Relaxed point defects in Ta2Ge (Pnma)

Each is one defect in a periodic cell, named by the atoms that it adds and removes. Nearby atoms may have rearranged, and its site needn't be the most stable one. Unless it was free, the lattice is the bulk crystal's, which may come from another functional.

One interstitial Cu atom (CuGe24Ta48), relaxed in r2SCAN with the lattice free:
73
Lattice="6.7821 0 8.5254 -6.7964 10.5962 0.0116 -13.6216 21.1923 17.0973" pbc="T T T"
Ge -1.71 2.686 1.217
Ta 0.271 0.928 1.332
Ta -3.068 7.857 2.516
Ge -5.299 9.706 2.798
Ta -7.724 13.226 3.72
Cu -3.468 9.706 4.104
Ta 0.936 4.399 4.776
Ta -5.789 11.399 4.82
Ge -8.53 15.02 5.418
Ge -1.746 7.98 5.454
Ta -10.518 16.783 5.774
Ta -3.766 9.706 6.366
Ta -0.321 6.161 7.032
Ta -7.149 13.275 7.024
Ge 1.671 4.412 7.29
Ge -5.227 11.557 7.439
Ta -2.451 7.879 8.027
Ta -2.451 11.533 8.027
Ta -9.262 15.028 7.953
Ta 2.435 6.155 9.025
Ta -4.361 9.706 9.119
Ta -4.361 13.298 9.101
Ge -1.717 9.706 9.742
Ge -8.448 13.291 9.664
Ge -8.52 16.727 9.766
Ta 0.257 7.889 9.869
Ta -6.5 11.486 9.999
Ta -6.482 15.023 10.006
Ta 3.672 4.423 11.332
Ta -3.095 11.494 11.354
Ta -9.891 18.515 11.366
Ge 1.696 6.211 11.587
Ge -5.111 13.241 11.606
Ge -11.881 20.303 11.61
Ta -14.586 23.809 12.241
Ta -0.98 9.706 12.259
Ta -7.739 16.783 12.257
Ta 0.993 8.014 13.346
Ta -5.875 15.013 13.324
Ta -12.688 22.063 13.331
Ge -1.713 11.477 13.98
Ge -8.51 18.532 13.991
Ge -15.341 25.585 13.967
Ta -3.73 13.249 14.211
Ta -10.53 20.303 14.236
Ta -17.323 27.356 14.234
Ta -7.163 16.734 15.561
Ta -7.148 20.303 15.609
Ta -13.928 23.848 15.593
Ge -5.139 15.001 15.839
Ge -11.932 22.09 15.827
Ge -5.241 18.452 15.976
Ta -9.279 18.503 16.475
Ta -9.279 22.102 16.475
Ta -16.072 25.577 16.502
Ta -11.164 20.303 17.505
Ta -4.375 16.711 17.638
Ta -11.172 23.854 17.585
Ge -8.482 20.303 18.164
Ge -15.258 27.314 18.213
Ta -6.514 18.523 18.536
Ta -13.292 25.583 18.555
Ta -9.894 22.152 19.602
Ta -3.138 14.99 19.881
Ge -5.125 16.768 20.143
Ge -11.911 23.798 20.147
Ta -7.748 20.303 20.702
Ta -14.601 27.392 20.778
Ta -5.906 18.543 21.857
Ge -8.572 22.029 22.54
Ta -10.546 23.822 22.848
Ta -13.951 30.899 24.191
Ge -11.946 29.112 24.364
